Relaxed crystal structures

In2Te3Se2 (Cm), relaxed in r2SCAN+rVV10:
{"group": "Im", "cell": {"a": 7.888, "b": 7.134, "c": 7.864, "beta": 90.1}, "sites": [["In", "4b", 0, 0.25, 0.5], ["Te", "2a", 1.009, 0, -0.0052], ["Te", "2a", 0.2067, 0, 0.3164], ["Te", "2a", 0.6932, 0, 0.1989], ["Se", "2a", 0.8259, 0, 0.6721], ["Se", "2a", 0.3355, 0, 0.8184]]}

InTeI (P3m1), relaxed in r2SCAN+rVV10:
{"group": "P3m1", "cell": {"a": 4.356, "c": 7.236}, "sites": [["In", "1a", 0, 0, 0.1766], ["Te", "1b", "1/3", "2/3", -0.0049], ["I", "1a", 0, 0, 0.5456]]}

InTeBr (P3m1), relaxed in r2SCAN+rVV10:
{"group": "P3m1", "cell": {"a": 4.336, "c": 6.803}, "sites": [["In", "1a", 0, 0, 0.1962], ["Te", "1b", "1/3", "2/3", 0.0048], ["Br", "1a", 0, 0, 0.5611]]}

InAlTe2I2 (Pc), relaxed in r2SCAN+rVV10:
{"group": "Pa", "cell": {"a": 7.344, "b": 8.492, "c": 7.195, "beta": 90.04}, "sites": [["In", "2a", 0, 0.1293, 0.182], ["Al", "2a", -0.0033, 0.6219, 0.1726], ["Te", "2a", 0.3426, 0.1348, 0], ["Te", "2a", 0.3212, 0.614, 0.0044], ["I", "2a", -0.002, 0.126, 0.5529], ["I", "2a", -0.0013, 0.6252, 0.5161]]}

InMoTe2Br (Pca21), relaxed in r2SCAN+rVV10:
{"group": "Pca2_1", "cell": {"a": 6.995, "b": 13.372, "c": 6.155}, "sites": [["In", "4a", 0.0276, 0.1263, 0], ["Mo", "4a", 0.1229, 0.4994, 0.0217], ["Te", "4a", 0.1267, 0.3648, 0.6889], ["Te", "4a", 0.1279, 0.6342, 0.6903], ["Br", "4a", 0.0865, 0.9057, 0.9996]]}

KInTe2 (P3m1), relaxed in r2SCAN+rVV10:
{"group": "P3m1", "cell": {"a": 4.601, "c": 8.427}, "sites": [["In", "1a", 0, 0, 0.1437], ["Te", "1b", "1/3", "2/3", -0.0129], ["Te", "1a", 0, 0, 0.4528], ["K", "1c", "2/3", "1/3", 0.6826]]}

InAlTe2ICl (P3m1), relaxed in r2SCAN+rVV10:
{"group": "P3m1", "cell": {"a": 4.221, "c": 13.734}, "sites": [["In", "1a", 0, 0, 0.1036], ["Te", "1b", "1/3", "2/3", 0.0028], ["I", "1a", 0, 0, 0.2974], ["Te", "1b", "1/3", "2/3", 0.5432], ["Al", "1a", 0, 0, 0.6266], ["Cl", "1a", 0, 0, 0.7795]]}

InAlTe2IBr (P3m1), relaxed in r2SCAN+rVV10:
{"group": "P3m1", "cell": {"a": 4.225, "c": 13.931}, "sites": [["In", "1a", 0, 0, 0.0988], ["Te", "1b", "1/3", "2/3", -0.0006], ["I", "1a", 0, 0, 0.2899], ["Te", "1b", "1/3", "2/3", 0.5288], ["Al", "1c", "2/3", "1/3", 0.6113], ["Br", "1c", "2/3", "1/3", 0.7733]]}

InAlTe2 (R3m), relaxed in r2SCAN+rVV10:
{"group": "R3m", "cell": {"a": 4.185, "c": 26.293}, "sites": [["In", "3a", 0, 0, 0], ["Al", "3a", 0, 0, 0.101], ["Te", "3a", 0, 0, 0.6111], ["Te", "3a", 0, 0, 0.8136]]}

In4GaAl3Te8I4Br4 (P3m1), relaxed in r2SCAN+rVV10:
{"group": "P3m1", "cell": {"a": 8.459, "c": 13.886}, "sites": [["Ga", "1a", 0, 0, 0.0914], ["In", "3d", 0.5006, 0.4994, 0.0984], ["Te", "3d", 0.1609, 0.8391, 0.003], ["Te", "1c", "2/3", "1/3", 0.9979], ["I", "1a", 0, 0, 0.271], ["I", "3d", 0.5003, 0.4997, 0.2904], ["Te", "3d", 0.1604, 0.8396, 0.5222], ["Te", "1c", "2/3", "1/3", 0.5278], ["Al", "3d", 0.8343, 0.1657, 0.609], ["In", "1b", "1/3", "2/3", 0.6125], ["Br", "3d", 0.8342, 0.1658, 0.7713], ["Br", "1b", "1/3", "2/3", 0.7913]]}
